Relaxed structures from a DFT study of interstitial B in BN (F-43m)

They can include metastable forms and reference structures, such as a clean host or a free molecule. Learned potentials proposed many of the starting structures, and made any amorphous part.

A periodic cell (B129N128, net moment 1 μB), relaxed in HSE06:
257
Lattice="-7.1926 7.1926 7.1926 7.1926 -7.1926 7.1926 7.1926 7.1926 -7.1926" pbc="T T T"
N 8.088 4.498 -4.495
N 6.304 6.304 -4.48
N 4.497 8.089 -4.495
B 4.495 4.495 -3.919
B 7.191 3.614 -3.587
B 3.613 7.192 -3.587
B 3.47 3.47 -3.378
B 5.52 5.521 -3.378
N 8.087 2.701 -2.696
N 2.7 8.087 -2.696
N 4.489 2.625 -2.604
N 2.625 4.489 -2.604
N 6.365 4.502 -2.604
N 4.501 6.366 -2.604
B 7.19 1.8 -1.794
B 5.406 3.585 -1.751
B 8.993 3.599 -1.792
B 3.584 5.407 -1.751
B 1.8 7.191 -1.794
B 3.599 8.993 -1.792
B 3.591 1.756 -1.745
B 1.755 3.591 -1.745
B 7.235 5.4 -1.745
B 5.399 7.235 -1.745
N 0.897 0.897 -0.896
N 4.494 0.874 -0.867
N 8.089 0.902 -0.902
N 2.685 2.686 -0.869
N 6.301 2.69 -0.873
N 9.89 2.7 -0.901
N 0.873 4.495 -0.867
N 4.495 4.496 -0.879
N 8.117 4.497 -0.867
N 2.689 6.301 -0.873
N 6.305 6.306 -0.869
N 0.901 8.09 -0.902
N 4.496 8.117 -0.867
N 2.699 9.891 -0.901
B 3.596 -0.014 0.016
B 7.19 0.002 -0.002
B 1.791 1.792 0.015
B 5.396 1.789 0.018
B 8.989 1.801 -0.002
B -0.015 3.596 0.016
B 3.591 3.592 0.016
B 7.202 3.595 0.018
B 1.788 5.397 0.018
B 5.399 5.399 0.016
B 0.001 7.19 -0.002
B 3.594 7.203 0.018
B 1.8 8.99 -0.002
N 4.495 -0.908 0.907
N 2.694 0.892 0.908
N 6.296 0.894 0.906
N 9.889 0.903 0.889
N 0.891 2.695 0.908
N 4.495 2.693 0.908
N 8.097 2.695 0.906
N 11.687 2.695 0.898
N 2.693 4.496 0.908
N 6.297 4.495 0.908
N 0.893 6.297 0.907
N 4.495 6.298 0.908
N 2.694 8.098 0.906
N 0.903 9.89 0.889
N 2.695 11.688 0.898
B 1.796 -0.003 1.8
B 5.396 -0.007 1.802
B 8.997 -0.007 1.791
B 12.581 0.002 1.792
B -0.004 1.797 1.8
B 3.595 1.794 1.803
B 7.199 1.792 1.801
B 10.79 1.796 1.796
B 1.793 3.595 1.803
B 5.396 3.594 1.802
B 8.997 3.594 1.802
B -0.007 5.397 1.802
B 3.594 5.397 1.802
B 7.197 5.396 1.803
B 1.791 7.199 1.801
B 5.395 7.198 1.803
B -0.007 8.998 1.791
B 3.594 8.998 1.802
B 1.795 10.791 1.796
B 0.001 12.582 1.792
N 4.495 -2.697 2.697
N 8.095 -2.699 2.698
N 2.695 -0.903 2.698
N 6.297 -0.905 2.697
N 9.921 -0.931 2.685
N 0.902 0.903 2.699
N 4.496 0.893 2.697
N 8.102 0.889 2.695
N -0.904 2.695 2.698
N 2.696 2.697 2.697
N 6.298 2.692 2.696
N 9.895 2.694 2.697
N -2.698 4.496 2.697
N 0.893 4.497 2.697
N 4.495 4.496 2.697
N 8.097 4.495 2.697
N -0.905 6.298 2.697
N 2.692 6.299 2.696
N 6.294 6.295 2.697
N 0.888 8.103 2.695
N 4.494 8.098 2.697
N -0.931 9.922 2.685
N 2.693 9.896 2.697
B 3.595 -3.592 3.594
B 7.193 -3.598 3.6
B 1.797 -1.796 3.6
B 5.395 -1.802 3.594
B 8.991 -1.815 3.606
B 0.011 0.011 3.599
B 3.595 -0.006 3.592
B 7.198 -0.007 3.594
B -1.797 1.798 3.6
B 1.797 1.798 3.593
B 5.398 1.792 3.591
B 8.998 1.792 3.594
B -3.592 3.595 3.594
B -0.007 3.596 3.592
B 3.595 3.596 3.591
B 7.198 3.593 3.591
B -1.803 5.396 3.594
B 1.792 5.398 3.591
B 5.395 5.396 3.591
B -3.598 7.193 3.6
B -0.008 7.199 3.594
B 3.592 7.199 3.591
B -1.816 8.992 3.606
B 1.792 8.999 3.594
N 4.494 -4.486 4.488
N 8.082 -4.499 4.507
N 2.695 -2.696 4.497
N 6.295 -2.698 4.497
N 0.908 -0.895 4.507
N 4.496 -0.908 4.488
N 8.096 -0.902 4.496
N -0.896 0.909 4.507
N 2.697 0.895 4.488
N 6.299 0.89 4.485
N -2.697 2.696 4.497
N 0.894 2.697 4.488
N 4.496 2.693 4.485
N 8.1 2.692 4.485
N -4.487 4.495 4.488
N -0.909 4.496 4.488
N 2.692 4.497 4.485
N 6.298 4.494 4.485
N -2.698 6.295 4.497
N 0.89 6.299 4.485
N 4.494 6.298 4.485
N -4.5 8.082 4.507
N -0.903 8.097 4.496
N 2.691 8.101 4.485
B 7.187 -5.396 5.397
B 5.394 -3.594 5.394
B 3.596 -1.8 5.394
B 7.19 -1.801 5.401
B 1.803 0.002 5.397
B 5.395 -0.014 5.379
B 0.002 1.803 5.397
B 3.595 1.788 5.375
B 7.2 1.791 5.379
B -1.8 3.597 5.394
B 1.788 3.595 5.375
B 5.399 3.592 5.377
B 9.004 3.596 5.379
B -3.595 5.394 5.394
B -0.014 5.396 5.379
B 3.591 5.4 5.377
B 7.202 5.396 5.375
B -5.397 7.188 5.397
B -1.801 7.19 5.401
B 1.79 7.2 5.379
B 5.395 7.203 5.375
B 3.595 9.005 5.379
N 6.289 -4.494 6.296
N 4.495 -2.697 6.294
N 2.701 -0.9 6.296
N 6.293 -0.901 6.291
N 0.901 0.901 6.296
N 4.496 0.875 6.262
N -0.9 2.701 6.296
N 2.687 2.688 6.264
N 6.305 2.686 6.264
N -2.698 4.496 6.294
N 0.874 4.497 6.262
N 4.495 4.496 6.27
N 8.116 4.494 6.262
N -4.495 6.29 6.296
N -0.902 6.293 6.291
N 2.685 6.306 6.264
N 6.303 6.304 6.264
N 4.494 8.116 6.262
B 5.397 1.757 7.14
B 3.579 3.579 7.139
B 7.233 3.594 7.14
B 1.757 5.397 7.14
B 5.411 5.412 7.139
B 3.593 7.234 7.14
B 5.392 -5.391 7.187
B 3.598 -3.596 7.194
B 1.812 -1.798 7.209
B 5.392 -1.798 7.194
B 0.006 0.007 7.208
B 3.598 -0.003 7.187
B -1.798 1.813 7.209
B 1.797 1.798 7.188
B -3.597 3.598 7.194
B -0.004 3.598 7.187
B -5.392 5.393 7.187
B -1.798 5.393 7.194
N 4.498 2.625 7.996
N 2.625 4.498 7.996
N 6.365 4.493 7.996
N 4.492 6.366 7.996
N 6.293 -6.294 8.089
N 2.706 -2.697 8.1
N 6.284 -2.697 8.1
N 0.906 -0.896 8.101
N 4.495 -0.897 8.091
N -0.897 0.907 8.101
N 2.697 0.9 8.089
N 6.293 0.895 8.082
N -2.698 2.707 8.1
N 0.899 2.698 8.089
N -0.897 4.496 8.091
N -6.294 6.294 8.089
N 0.895 6.294 8.082
B 5.455 3.536 8.765
B 3.536 5.455 8.765
B 5.39 -3.597 8.993
B 3.6 -1.797 8.993
B 1.801 0.002 8.993
B 5.393 0.003 8.988
B 0.001 1.802 8.993
B 3.601 1.797 8.984
B -1.798 3.601 8.993
B 1.796 3.602 8.984
B -3.598 5.39 8.993
B 0.002 5.393 8.988
N 4.495 4.496 9.192
N 2.701 -0.897 9.89
N 0.895 0.896 9.891
N 4.493 0.903 9.89
N -0.897 2.702 9.89
N 2.686 2.687 9.905
B 1.804 -1.797 10.785
B 0 0.001 10.785
B -1.798 1.805 10.785
B 1.787 1.787 10.792
N 0.903 -0.899 11.68
N -0.899 0.904 11.68
B 0 0.001 14.38

A periodic cell (B129N128, charge +3), relaxed in DD-r2SCAN (22.4% exact exchange):
257
Lattice="-7.1836 7.1836 7.1836 7.1836 -7.1836 7.1836 7.1836 7.1836 -7.1836" pbc="T T T"
B 7.186 5.385 -5.384
B 5.388 7.184 -5.379
N 4.49 4.491 -4.487
N 8.081 4.489 -4.489
N 6.284 6.285 -4.484
N 4.488 8.081 -4.484
B 3.591 3.591 -3.592
B 7.182 3.591 -3.592
B 5.384 5.382 -3.587
B 8.979 5.376 -3.592
B 3.586 7.181 -3.587
B 7.171 7.157 -3.583
B 5.361 8.967 -3.583
N 8.081 2.694 -2.694
N 6.284 4.487 -2.692
N 9.876 4.489 -2.694
N 4.487 6.283 -2.69
N 8.077 6.28 -2.69
N 6.284 8.081 -2.687
N 4.483 9.874 -2.69
B 7.186 1.798 -1.799
B 10.779 1.807 -1.791
B 5.389 3.587 -1.801
B 8.979 3.591 -1.795
B 3.587 5.384 -1.798
B 7.178 5.376 -1.791
B 5.371 7.167 -1.783
B 3.58 8.974 -1.791
B 1.795 10.775 -1.795
N 0.902 0.897 -0.898
N 8.086 0.898 -0.897
N 11.678 0.903 -0.892
N 2.696 2.69 -0.903
N 6.287 2.689 -0.9
N 9.878 2.696 -0.897
N 4.489 4.484 -0.898
N 8.079 4.487 -0.897
N 2.688 6.286 -0.898
N 6.279 6.279 -0.892
N 4.483 8.076 -0.892
N 2.69 9.876 -0.897
N 0.9 11.674 -0.897
B 0.007 0.001 0.001
B 10.787 0.015 0.016
B 1.804 1.784 -0.026
B 5.403 1.783 -0.016
B 8.983 1.801 0.003
B 3.603 3.582 -0.026
B 7.188 3.587 -0.002
B 10.769 3.596 -0.002
B 1.786 5.399 -0.026
B 5.386 5.379 0.002
B 8.974 5.382 0.003
B 3.583 7.182 0.002
B 7.17 7.167 0.016
B 1.79 8.984 -0.002
B 5.371 8.967 0.016
B 0.004 10.78 0.003
B 3.586 10.77 0.003
B 1.8 12.566 -0.002
N 0.902 -0.899 0.898
N 8.086 -0.898 0.899
N 11.678 -0.893 0.904
N -0.893 0.903 0.904
N 2.699 0.897 0.898
N 6.291 0.892 0.893
N 9.881 0.9 0.9
N 0.894 2.691 0.882
N 4.489 2.687 0.898
N 8.083 2.692 0.897
N 2.695 4.492 0.882
N 6.285 4.484 0.898
N 9.874 4.491 0.897
N 0.891 6.286 0.898
N 4.483 6.279 0.904
N 8.077 6.283 0.9
N 2.688 8.082 0.898
N 6.279 8.076 0.904
N 0.896 9.88 0.897
N 4.487 9.873 0.9
N -0.897 11.677 0.9
N 2.694 11.67 0.897
B 1.795 3.591 1.647
B 3.655 1.731 1.732
B -0.065 5.452 1.732
B 7.186 -1.8 1.799
B 10.779 -1.792 1.807
B 1.804 -0.027 1.784
B 5.403 -0.016 1.784
B 8.983 0.002 1.801
B -0.008 1.788 1.789
B 7.194 1.791 1.791
B 10.772 1.799 1.8
B 5.413 3.582 1.784
B 8.979 3.591 1.796
B 3.598 5.394 1.789
B 7.185 5.384 1.8
B 1.786 7.209 1.784
B 5.386 7.182 1.804
B -0.006 8.99 1.791
B 3.587 8.982 1.8
B -1.794 10.78 1.801
B 1.795 10.775 1.796
N 8.081 -2.695 2.694
N 2.696 -0.904 2.691
N 6.287 -0.901 2.69
N 9.878 -0.898 2.697
N 0.894 0.881 2.692
N 4.489 0.897 2.688
N 8.083 0.897 2.693
N -0.915 2.691 2.692
N 2.665 2.721 2.722
N 6.29 2.69 2.691
N 9.876 2.694 2.695
N 0.925 4.462 2.722
N 4.505 4.492 2.692
N 8.081 4.489 2.695
N -0.9 6.286 2.688
N 2.695 6.301 2.692
N 6.285 6.286 2.699
N 0.894 8.087 2.691
N 4.489 8.082 2.699
N -0.9 9.88 2.693
N 2.692 9.877 2.695
B 3.591 -3.592 3.592
B 7.182 -3.592 3.592
B 5.389 -1.801 3.587
B 8.979 -1.796 3.592
B 3.603 -0.027 3.583
B 7.188 -0.003 3.587
B 1.795 1.646 3.592
B 5.413 1.784 3.583
B 8.979 1.795 3.592
B -0.15 3.591 3.592
B 1.795 3.591 3.592
B 3.74 3.591 3.592
B 7.194 3.591 3.592
B 10.764 3.591 3.592
B -1.823 5.399 3.583
B 5.413 5.399 3.601
B 1.795 5.536 3.592
B -0.013 7.209 3.583
B 3.603 7.209 3.601
B -1.799 8.984 3.587
B 1.795 8.99 3.592
N 4.49 -4.488 4.491
N 8.081 -4.49 4.49
N 6.284 -2.693 4.487
N 9.876 -2.695 4.49
N 4.489 -0.899 4.485
N 8.079 -0.898 4.487
N 2.696 0.881 4.493
N 6.285 0.897 4.485
N 9.874 0.897 4.491
N 0.925 2.721 4.462
N 4.505 2.691 4.493
N 8.081 2.694 4.489
N -0.915 4.492 4.493
N 2.665 4.462 4.462
N 6.29 4.493 4.493
N 9.876 4.489 4.489
N -2.696 6.286 4.485
N 0.894 6.301 4.493
N 4.489 6.286 4.496
N -0.899 8.082 4.485
N 2.696 8.087 4.493
N -2.694 9.876 4.487
B 7.186 -5.385 5.385
B 5.384 -3.588 5.383
B 8.979 -3.592 5.377
B 3.587 -1.799 5.385
B 7.178 -1.792 5.377
B 1.786 -0.027 5.4
B 5.386 0.001 5.38
B 8.974 0.002 5.383
B 3.598 1.788 5.395
B 7.185 1.799 5.385
B -1.823 3.582 5.4
B 5.413 3.6 5.4
B -3.596 5.384 5.385
B -0.008 5.394 5.395
B 7.194 5.392 5.393
B -5.384 7.181 5.383
B -1.796 7.182 5.38
B 1.804 7.209 5.4
B 5.403 7.199 5.401
B -3.588 8.974 5.377
B -0.065 1.731 5.452
B 1.795 3.591 5.537
B 3.655 5.452 5.452
N 6.284 -4.485 6.285
N 4.487 -2.69 6.284
N 8.077 -2.691 6.28
N 2.688 -0.899 6.286
N 6.279 -0.893 6.28
N 0.891 0.897 6.287
N 4.483 0.903 6.28
N 8.077 0.9 6.284
N -0.9 2.687 6.287
N 2.695 2.691 6.302
N 6.285 2.699 6.286
N -2.696 4.484 6.286
N 0.894 4.492 6.302
N 4.489 4.495 6.287
N -4.487 6.283 6.284
N -0.893 6.279 6.28
N 2.699 6.286 6.287
N 6.291 6.291 6.291
N -2.689 8.076 6.28
B 5.388 -5.38 7.185
B 7.171 -3.583 7.158
B 5.371 -1.784 7.168
B 3.583 0.001 7.183
B 7.17 0.015 7.168
B 1.786 1.784 7.21
B 5.386 1.804 7.183
B -0.013 3.582 7.21
B 3.603 3.6 7.21
B -1.796 5.379 7.183
B 1.804 5.399 7.21
B 5.403 5.4 7.2
B -3.58 7.167 7.168
B 0.007 7.182 7.183
N 4.488 -4.485 8.082
N 6.284 -2.688 8.081
N 4.483 -0.893 8.076
N 2.688 0.897 8.083
N 6.279 0.903 8.076
N 0.894 2.69 8.087
N 4.489 2.699 8.083
N -0.899 4.484 8.083
N 2.696 4.493 8.087
N -2.689 6.279 8.076
B 5.361 -3.583 8.968
B 3.58 -1.792 8.975
B 1.79 -0.003 8.985
B 5.371 0.015 8.967
B -0.006 1.791 8.991
B 3.587 1.799 8.983
B -1.799 3.587 8.985
B 1.795 3.591 8.991
B -3.588 5.376 8.975
N 4.483 -2.691 9.875
N 2.69 -0.898 9.876
N 0.896 0.897 9.88
N 4.487 0.9 9.874
N -0.9 2.692 9.88
N 2.692 2.694 9.878
N -2.694 4.487 9.876
B 1.795 -1.796 10.776
B 0.004 0.002 10.78
B 3.586 0.002 10.771
B -1.794 1.801 10.78
B 1.795 1.795 10.776
N 0.9 -0.898 11.675
N -0.897 0.9 11.678
N 2.694 0.897 11.671

A periodic cell (B129N128, charge +1), relaxed in DD-r2SCAN (22.4% exact exchange):
257
Lattice="-7.1836 7.1836 7.1836 7.1836 -7.1836 7.1836 7.1836 7.1836 -7.1836" pbc="T T T"
N 6.28 6.283 -4.497
B 5.387 5.383 -3.596
B 8.943 5.378 -3.602
B 3.607 7.183 -3.599
B 7.167 7.185 -3.599
N 2.714 4.479 -2.697
N 6.28 4.483 -2.696
N 9.824 4.454 -2.695
N 4.496 6.283 -2.696
N 8.059 6.282 -2.698
N 2.715 8.086 -2.698
N 6.279 8.084 -2.696
B 10.774 1.797 -1.795
B 1.826 3.569 -1.797
B 5.387 3.583 -1.796
B 8.948 3.569 -1.795
B 3.607 5.381 -1.797
B 7.167 5.381 -1.795
B 1.844 7.184 -1.796
B 5.387 7.184 -1.796
B 3.607 8.987 -1.795
B 1.826 10.799 -1.795
N 8.081 0.896 -0.896
N 2.709 2.681 -0.897
N 6.281 2.685 -0.895
N 9.873 2.695 -0.899
N 0.95 4.455 -0.896
N 4.495 4.483 -0.895
N 8.06 4.479 -0.894
N 2.715 6.282 -0.894
N 6.279 6.283 -0.895
N 0.957 8.096 -0.883
N 4.496 8.084 -0.895
N 2.714 9.889 -0.894
N 0.901 11.673 -0.899
B 3.59 0.001 0.001
B 7.184 -0.001 0.001
B 1.798 1.793 -0.002
B 5.387 1.79 0.003
B 8.982 1.794 -0.002
B 0.012 3.584 -0.002
B 3.601 3.583 0.003
B 7.173 3.584 0.003
B 10.77 3.594 0.001
B 1.831 5.378 0.01
B 5.387 5.383 0.005
B 8.942 5.375 0.013
B 3.607 7.185 0.008
B 7.167 7.183 0.008
B 1.833 8.993 0.013
B 0.004 10.774 0.001
B 0.106 7.186 0.06
N 4.488 -0.895 0.905
N 8.085 -0.897 0.899
N 2.689 0.897 0.899
N 6.287 0.896 0.905
N 9.892 0.898 0.885
N 13.464 0.901 0.89
N 0.899 2.693 0.897
N 4.492 2.686 0.906
N 8.083 2.693 0.897
N -0.89 4.495 0.894
N 2.708 4.483 0.905
N 6.281 4.483 0.905
N 9.87 4.491 0.897
N 0.95 6.284 0.934
N 4.495 6.283 0.906
N 8.06 6.282 0.909
N 2.714 8.086 0.909
N 6.28 8.084 0.906
N 0.904 9.877 0.897
N 0.882 13.469 0.885
B 7.188 -1.797 1.798
B 1.765 0.001 1.773
B 5.387 0 1.801
B 9.01 -0.001 1.773
B 12.571 0 1.788
B -0.01 1.799 1.788
B 3.586 1.797 1.798
B 7.196 1.794 1.788
B 10.784 1.799 1.788
B 1.796 3.592 1.796
B 5.389 3.588 1.8
B 8.98 3.592 1.796
B 0.012 5.39 1.804
B 3.601 5.385 1.805
B 7.173 5.385 1.804
B 1.826 7.185 1.819
B 5.387 7.184 1.805
B 0.004 8.981 1.794
B 3.601 8.983 1.804
B 1.794 10.776 1.796
B -0.01 12.569 1.788
N 4.481 -2.689 2.699
N 8.088 -2.693 2.695
N 2.64 -0.899 2.659
N 6.29 -0.885 2.713
N 9.898 -0.902 2.683
N 0.877 0.902 2.683
N 4.485 0.885 2.713
N 8.134 0.9 2.659
N 11.678 0.901 2.687
N -0.903 2.701 2.688
N 2.687 2.693 2.695
N 6.293 2.689 2.699
N 9.892 2.701 2.687
N 0.899 4.491 2.695
N 4.492 4.482 2.702
N 8.083 4.491 2.695
N -0.897 6.288 2.687
N 2.709 6.286 2.708
N 6.281 6.283 2.703
N 0.901 8.081 2.693
N 4.494 8.085 2.703
N -0.901 9.87 2.686
N 2.692 9.877 2.695
N 0.883 11.667 2.687
B 3.484 0.003 3.532
B 7.29 -0.002 3.532
B 7.188 -3.59 3.591
B 5.37 -1.796 3.592
B 9.016 -1.809 3.579
B -1.797 1.801 3.587
B 1.758 1.809 3.579
B 5.405 1.796 3.592
B 9.015 1.806 3.582
B -3.583 3.601 3.589
B -0.01 3.6 3.589
B 3.586 3.59 3.591
B 7.196 3.6 3.594
B -1.797 5.394 3.589
B 1.798 5.39 3.595
B 5.387 5.385 3.598
B 0.001 7.185 3.591
B 3.598 7.184 3.601
B 7.176 7.184 3.601
B -1.796 8.974 3.589
B 1.793 8.977 3.594
B -3.583 10.768 3.589
B -0.01 10.767 3.589
B 3.579 10.767 3.594
N 4.268 -0.961 4.427
N 6.507 0.961 4.427
N 4.488 -4.483 4.493
N 8.085 -4.489 4.491
N 6.29 -2.675 4.503
N 8.141 -0.912 4.476
N 2.634 0.912 4.476
N -2.689 2.701 4.488
N 0.877 2.705 4.486
N 4.485 2.676 4.503
N 8.134 2.73 4.489
N -4.475 4.503 4.49
N -0.903 4.499 4.487
N 2.689 4.489 4.491
N 6.287 4.483 4.493
N -2.692 6.291 4.488
N 0.897 6.288 4.489
N 4.491 6.284 4.495
N 8.081 6.285 4.492
N -4.49 8.08 4.489
N -0.901 8.077 4.488
N 2.694 8.083 4.492
N -2.69 9.869 4.487
N 0.882 9.864 4.49
B 7.184 -5.387 5.387
B 5.387 -3.587 5.388
B 3.484 -1.855 5.391
B 7.29 -1.855 5.385
B 1.747 0 5.388
B 4.675 0 5.388
B 6.099 0 5.388
B -0.016 1.803 5.387
B 3.484 1.856 5.385
B 7.29 1.856 5.391
B -1.796 3.601 5.388
B 1.765 3.615 5.387
B 5.387 3.587 5.388
B -3.585 5.397 5.388
B -0.008 5.397 5.388
B 3.59 5.387 5.387
B 7.184 5.387 5.389
B -5.388 7.184 5.388
B -1.796 7.184 5.388
B 1.795 7.184 5.388
B 5.387 7.184 5.388
B -3.585 8.971 5.388
B -0.008 8.971 5.388
N 8.081 -6.284 6.284
N 6.287 -4.483 6.283
N 4.485 -2.675 6.273
N 6.506 -0.961 6.349
N 2.633 -0.912 6.3
N 0.875 0.902 6.29
N 4.268 0.961 6.349
N -0.904 2.701 6.289
N 2.64 2.729 6.288
N 6.29 2.676 6.273
N -2.69 4.499 6.289
N 0.882 4.503 6.286
N 4.488 4.483 6.283
N -4.49 6.288 6.287
N -0.901 6.291 6.288
N 2.694 6.285 6.284
N 6.283 6.284 6.281
N -2.692 8.077 6.288
N 4.491 8.084 6.281
B 5.387 -5.385 7.178
B 5.404 -1.796 7.184
B 3.484 -0.002 7.244
B -1.796 1.801 7.189
B 1.76 1.806 7.194
B 5.37 1.796 7.184
B -3.583 3.6 7.187
B -0.01 3.601 7.187
B 3.579 3.6 7.182
B -5.391 5.39 7.181
B -1.796 5.394 7.187
B 1.793 5.391 7.182
B 5.388 5.385 7.178
B 3.598 7.184 7.175
B 7.176 7.184 7.175
N 4.492 -4.482 8.074
N 4.485 -0.885 8.064
N 2.64 0.9 8.117
N 6.29 0.885 8.064
N -2.69 2.701 8.088
N 0.883 2.701 8.089
N 4.481 2.689 8.077
N -4.492 4.491 8.081
N -0.901 4.498 8.09
N 2.692 4.491 8.081
N 6.283 4.482 8.074
N 4.494 6.283 8.073
B 5.389 -3.588 8.976
B 3.586 -1.797 8.978
B 1.765 -0.001 9.003
B 5.387 0 8.975
B -0.01 1.799 8.989
B 3.579 1.794 8.988
B -1.798 3.596 8.984
B 1.794 3.592 8.98
B 5.386 3.588 8.976
B -3.605 5.39 8.972
B 3.601 5.385 8.972
N 4.492 -2.686 9.87
N 2.689 -0.897 9.877
N 0.882 0.898 9.891
N 4.488 0.896 9.871
N -0.901 2.702 9.886
N 2.692 2.693 9.879
N 4.494 4.483 9.871
B 1.798 -1.793 10.778
B 3.59 -0.001 10.775
B -1.796 1.799 10.782
B 1.793 1.794 10.778
N -0.901 0.9 11.679
